Relaxed point defects in Zn4AgLiAl2O8 (Pm)

Each is one defect in a periodic cell, named by the atoms that it adds and removes. Nearby atoms may have rearranged, and its site needn't be the most stable one. Unless it was free, the lattice is the bulk crystal's, which may come from another functional.

Li in place of one Zn atom (Ag10Al20Li11O80Zn39, charge -1), relaxed in r2SCAN:
160
Lattice="0 13.1172 0 5.4298 6.5586 -10.3774 -10.8955 6.5586 -5.2787" pbc="T T T"
O -3.711 11.323 -13.695
O -3.758 14.893 -13.687
O -3.721 17.888 -13.688
O -3.714 21.463 -13.694
O -6.222 16.408 -13.313
O -0.752 16.416 -13.277
O -6.21 22.956 -13.318
O -0.766 22.953 -13.274
Zn -1.814 11.559 -13.069
Li -4.558 13.16 -13.112
Al -4.451 16.375 -13.062
Zn -1.82 18.026 -13.065
Li -4.589 19.669 -13.105
Zn -1.827 21.288 -13.064
Al -4.453 22.958 -13.059
Li -1.831 14.722 -13.045
O -4.164 9.835 -11.327
O 1.298 9.835 -11.297
O -4.199 16.404 -11.318
O 1.317 16.407 -11.297
O -7.308 11.763 -11.153
O -7.308 14.461 -11.152
O -7.31 18.332 -11.155
O -7.308 21.029 -11.161
O 3.594 7.912 -11.081
O -1.844 11.74 -11.101
O 3.593 11.764 -11.079
O -4.736 13.108 -11.051
O -1.859 14.45 -11.117
O 3.594 14.467 -11.077
O -1.858 18.328 -11.104
O 3.602 18.33 -11.081
O -4.733 19.68 -11.06
O -1.857 21.025 -11.112
O 0.722 13.11 -11.015
O 0.718 19.678 -11.019
Zn -3.688 11.531 -10.472
Al -6.404 13.112 -10.49
Al -0.965 13.123 -10.467
Zn -3.663 14.706 -10.505
Zn -3.699 18.08 -10.474
Al -6.407 19.68 -10.499
Al -0.956 19.675 -10.452
Zn -3.698 21.266 -10.465
Zn 1.754 8.149 -10.427
Ag -6.359 9.836 -10.406
Ag -0.903 9.826 -10.364
Zn 1.746 11.527 -10.431
Al 4.492 13.115 -10.419
Zn 1.735 14.71 -10.445
Ag -0.937 16.347 -10.442
Ag -6.373 16.396 -10.401
Zn 1.758 18.088 -10.434
Al 4.503 19.681 -10.42
Ag 4.546 9.838 -10.324
Ag 4.53 16.398 -10.333
O -6.453 13.112 -8.714
O -0.991 13.105 -8.678
O -6.448 19.676 -8.727
O -1 19.677 -8.675
O 4.442 6.558 -8.645
O 4.442 13.12 -8.644
O -3.707 8.348 -8.492
O 1.743 8.348 -8.453
O -9.151 11.325 -8.53
O -3.707 11.326 -8.493
O 1.738 11.324 -8.455
O -9.148 14.908 -8.524
O -3.714 14.907 -8.502
O 1.737 14.912 -8.463
O -9.149 17.887 -8.529
O -3.711 17.888 -8.494
O 1.741 17.89 -8.46
O -9.151 21.468 -8.542
O -6.204 9.835 -8.117
O -0.757 9.832 -8.066
O -6.207 16.395 -8.109
O -0.761 16.402 -8.1
Li 0.86 6.559 -7.862
Zn -7.27 8.164 -7.892
Zn -1.826 8.167 -7.854
Al -4.452 9.838 -7.853
Zn -7.267 11.5 -7.885
Zn -1.823 11.506 -7.865
Li -4.585 13.12 -7.907
Li 0.859 13.118 -7.873
Zn -7.262 14.724 -7.891
Zn -1.824 14.728 -7.897
Al -4.451 16.393 -7.86
Zn -7.262 18.071 -7.891
Zn -1.826 18.058 -7.866
Li -4.593 19.676 -7.902
Zn 3.637 8.173 -7.824
Al 0.997 9.836 -7.813
Zn 3.623 11.507 -7.824
Zn 3.618 14.733 -7.832
Al 0.988 16.401 -7.831
Zn 3.626 18.069 -7.825
O -9.59 9.828 -6.163
O -9.589 16.398 -6.154
O -4.158 9.84 -6.126
O 1.291 9.837 -6.082
O -4.154 16.399 -6.127
O 1.283 16.399 -6.098
O -7.291 7.897 -5.964
O -7.288 18.321 -5.953
O -1.853 5.207 -5.911
O -4.722 6.562 -5.869
O -1.856 7.91 -5.904
O -7.286 11.752 -5.942
O -1.852 11.765 -5.912
O -10.158 13.11 -5.883
O -4.725 13.115 -5.852
O -7.294 14.462 -5.944
O -1.852 14.468 -5.932
O -10.155 19.679 -5.893
O 0.719 6.558 -5.815
O 0.719 13.117 -5.823
Zn -3.704 4.976 -5.262
Al -6.394 6.558 -5.261
Zn -3.709 8.151 -5.254
Zn -9.124 11.506 -5.28
Zn -3.696 11.52 -5.257
Al -6.397 13.108 -5.28
Al -0.956 13.121 -5.26
Zn -9.132 14.706 -5.289
Zn -3.693 14.709 -5.269
Zn -9.122 18.095 -5.284
Zn 1.749 4.963 -5.224
Al -0.955 6.558 -5.248
Zn 1.753 8.147 -5.219
Zn -9.101 8.154 -5.23
Ag -0.915 9.838 -5.156
Zn 1.749 11.528 -5.221
Zn 1.746 14.712 -5.233
Ag -6.356 16.397 -5.185
Ag -0.918 16.39 -5.167
Ag -6.372 9.796 -5.125
O -6.416 6.537 -3.515
O -0.992 6.56 -3.472
O -6.446 13.118 -3.507
O -0.991 13.125 -3.483
O -3.693 4.766 -3.289
O -3.684 8.363 -3.288
O -3.68 11.338 -3.287
O -3.697 14.907 -3.293
O -0.751 3.28 -2.874
O -0.744 9.841 -2.866
Al -4.444 3.28 -2.65
Zn -1.82 4.949 -2.651
Li -4.635 6.579 -2.704
Li 0.867 6.556 -2.651
Zn -1.81 11.511 -2.652
Li -4.586 13.113 -2.694
Li 0.871 13.125 -2.652
Zn -1.817 14.73 -2.653
Al 1.003 3.276 -2.609
Zn -1.82 8.174 -2.649
Al -4.452 9.849 -2.65
Al 1.008 9.84 -2.605
